Relaxed structures: Y2Co4Si3P

One point defect at a time was put into Y2Co4Si3P: Si vacancy (site 3 of 3); Y vacancy (next to 8 Co, 4 P and 4 Si); H interstitial. The perfect cell has 40 atoms. Its lattice was held, and the atoms relaxed.

Y2Co4Si3P (P4mm), spin-polarized, relaxed in PBEsol:
{"group": "P4mm", "cell": {"a": 3.809, "c": 9.616}, "sites": [["Co", "2c", 0, 0.5, 0.2492], ["Co", "2c", 0, 0.5, 0.7575], ["P", "1a", 0, 0, 0.8758], ["Si", "1a", 0, 0, 0.1274], ["Si", "1b", 0.5, 0.5, 0.3729], ["Si", "1b", 0.5, 0.5, 0.6311], ["Y", "1a", 0, 0, 0.5025], ["Y", "1b", 0.5, 0.5, 0.9991]]}

A neutral Si vacancy (site 3 of 3) in Y2Co4Si3P (P4mm), 40-atom cell, spin-polarized, relaxed in PBEsol:
{"group": "I4mm", "cell": {"a": 7.617, "c": 19.232}, "sites": [["Co", "8d", 0, 0.2426, 0.6255], ["Co", "8d", 0, 0.247, 0.1256], ["Co", "8d", 0, 0.2505, 0.8719], ["Co", "8d", 0, 0.2509, 0.3704], ["P", "2a", 0, 0, 0.3122], ["P", "2a", 0, 0, 0.814], ["P", "4b", 0, 0.5, 0.3119], ["Si", "2a", 0, 0, 0.1878], ["Si", "4b", 0, 0.5, 0.1825], ["Si", "8c", 0.2492, 0.2492, 0.4347], ["Si", "8c", 0.2494, 0.2494, 0.5651], ["Y", "2a", 0, 0, 0.4989], ["Y", "2a", 0, 0, 0.9992], ["Y", "4b", 0, 0.5, 0.0015], ["Y", "8c", 0.2443, 0.2443, 0.7483]]}

A neutral Si vacancy (site 3 of 3) in Y2Co4Si3P (P4mm), 40-atom cell, spin-polarized, relaxed in r2SCAN (doubtful):
{"group": "I4mm", "cell": {"a": 7.725, "c": 19.14}, "sites": [["Co", "8d", 0, 0.2471, 0.1256], ["Co", "8d", 0, 0.2489, 0.6243], ["Co", "8d", 0, 0.2504, 0.3705], ["Co", "8d", 0, 0.2508, 0.8721], ["P", "2a", 0, 0, 0.3137], ["P", "2a", 0, 0, 0.817], ["P", "4b", 0, 0.5, 0.3141], ["Si", "2a", 0, 0, 0.1868], ["Si", "4b", 0, 0.5, 0.1826], ["Si", "8c", 0.2491, 0.2491, 0.4332], ["Si", "8c", 0.2495, 0.2495, 0.5657], ["Y", "2a", 0, 0, 0.4994], ["Y", "2a", 0, 0, 0.9985], ["Y", "4b", 0, 0.5, 0.0004], ["Y", "8c", 0.2442, 0.2442, 0.7485]]}

A neutral Y vacancy (next to 8 Co, 4 P and 4 Si) in Y2Co4Si3P (P4mm), 40-atom cell, spin-polarized, relaxed in PBEsol:
{"group": "I4mm", "cell": {"a": 7.617, "c": 19.232}, "sites": [["Co", "8d", 0, 0.2499, 0.6205], ["Co", "8d", 0, 0.2499, 0.8741], ["Co", "8d", 0, 0.25, 0.1211], ["Co", "8d", 0, 0.2503, 0.377], ["P", "8c", 0.2476, 0.2476, 0.0619], ["Si", "2a", 0, 0, 0.1847], ["Si", "2a", 0, 0, 0.3153], ["Si", "2a", 0, 0, 0.684], ["Si", "2a", 0, 0, 0.8131], ["Si", "4b", 0, 0.5, 0.1843], ["Si", "4b", 0, 0.5, 0.314], ["Si", "8c", 0.2443, 0.2443, 0.9369], ["Y", "2a", 0, 0, 0.4991], ["Y", "4b", 0, 0.5, 0.0003], ["Y", "8c", 0.2497, 0.2497, 0.2491]]}

A neutral Y vacancy (next to 8 Co, 4 P and 4 Si) in Y2Co4Si3P (P4mm), 40-atom cell, spin-polarized, relaxed in r2SCAN (doubtful):
{"group": "I4mm", "cell": {"a": 7.725, "c": 19.14}, "sites": [["Co", "8d", 0, 0.2489, 0.1212], ["Co", "8d", 0, 0.2502, 0.8743], ["Co", "8d", 0, 0.2503, 0.3768], ["Co", "8d", 0, 0.2508, 0.6205], ["P", "8c", 0.2485, 0.2485, 0.064], ["Si", "2a", 0, 0, 0.183], ["Si", "2a", 0, 0, 0.3157], ["Si", "2a", 0, 0, 0.6822], ["Si", "2a", 0, 0, 0.8137], ["Si", "4b", 0, 0.5, 0.1823], ["Si", "4b", 0, 0.5, 0.3145], ["Si", "8c", 0.2447, 0.2447, 0.9364], ["Y", "2a", 0, 0, 0.4997], ["Y", "4b", 0, 0.5, 0.0009], ["Y", "8c", 0.2498, 0.2498, 0.2482]]}

A neutral H interstitial in Y2Co4Si3P (P4mm), 40-atom cell, spin-polarized, relaxed in PBEsol:
41
Lattice="0 7.6171 0 -7.6171 0 0 3.8085 3.8085 9.6161" pbc="T T T"
Y -3.809 3.809 0.02
Y 0 3.803 0.022
Y -3.809 7.617 0.02
Y 0 7.623 0.022
P -5.704 1.904 1.213
P -1.913 1.904 1.213
P -5.704 5.713 1.2
P -1.913 5.713 1.2
Co -3.809 1.904 2.345
Co 0 1.904 2.347
Co -5.71 3.812 2.339
Co -1.907 3.812 2.339
Co -3.809 5.713 2.34
Co 0 5.713 2.298
Co -5.71 7.614 2.339
Co -1.907 7.614 2.339
Si 0 3.866 3.545
Si 0 7.559 3.545
Si -3.809 3.812 3.554
Si -3.809 7.613 3.554
H 0 1.904 3.911
Y -5.674 1.904 4.81
Y -1.943 1.904 4.81
Y -5.711 5.713 4.795
Y -1.906 5.713 4.795
Si -3.809 3.815 6.047
Si 0 3.811 6.035
Si -3.809 7.611 6.047
Si 0 7.614 6.035
Co -1.903 3.809 7.231
Co 1.903 3.809 7.231
Co -3.809 5.713 7.239
Co 0 5.713 7.229
Co -1.903 7.617 7.231
Co 1.903 7.617 7.231
Co -3.809 9.521 7.235
Co 0 9.521 7.224
Si -1.902 5.713 8.403
Si 1.902 5.713 8.403
Si -1.903 9.521 8.399
Si 1.903 9.521 8.399

A neutral H interstitial in Y2Co4Si3P (P4mm), 40-atom cell, spin-polarized, relaxed in r2SCAN (doubtful):
41
Lattice="0 7.7254 0 -7.7254 0 0 3.8627 3.8627 9.5699" pbc="T T T"
Y -3.863 3.861 0.027
Y 0 3.855 0.032
Y -3.863 7.727 0.027
Y 0 7.733 0.032
P -5.785 1.931 1.245
P -1.94 1.931 1.245
P -5.785 5.794 1.23
P -1.94 5.794 1.23
Co -3.863 1.931 2.334
Co 0 1.931 2.34
Co -5.792 3.868 2.33
Co -1.933 3.868 2.33
Co -3.863 5.794 2.33
Co 0 5.794 2.286
Co -5.792 7.72 2.33
Co -1.933 7.72 2.33
Si -3.863 3.865 3.513
Si 0 3.922 3.501
Si -3.863 7.723 3.513
Si 0 7.666 3.501
H 0 1.931 3.883
Y -5.756 1.931 4.77
Y -1.969 1.931 4.77
Y -5.792 5.794 4.758
Y -1.933 5.794 4.758
Si -3.863 3.868 6.024
Si 0 3.867 6.016
Si -3.863 7.72 6.024
Si 0 7.721 6.016
Co -1.931 3.862 7.198
Co 1.931 3.862 7.198
Co -3.863 5.794 7.204
Co 0 5.794 7.195
Co -1.931 7.726 7.198
Co 1.931 7.726 7.198
Co -3.863 9.657 7.203
Co 0 9.657 7.188
Si -1.93 5.794 8.346
Si 1.93 5.794 8.346
Si -1.929 9.657 8.344
Si 1.929 9.657 8.344
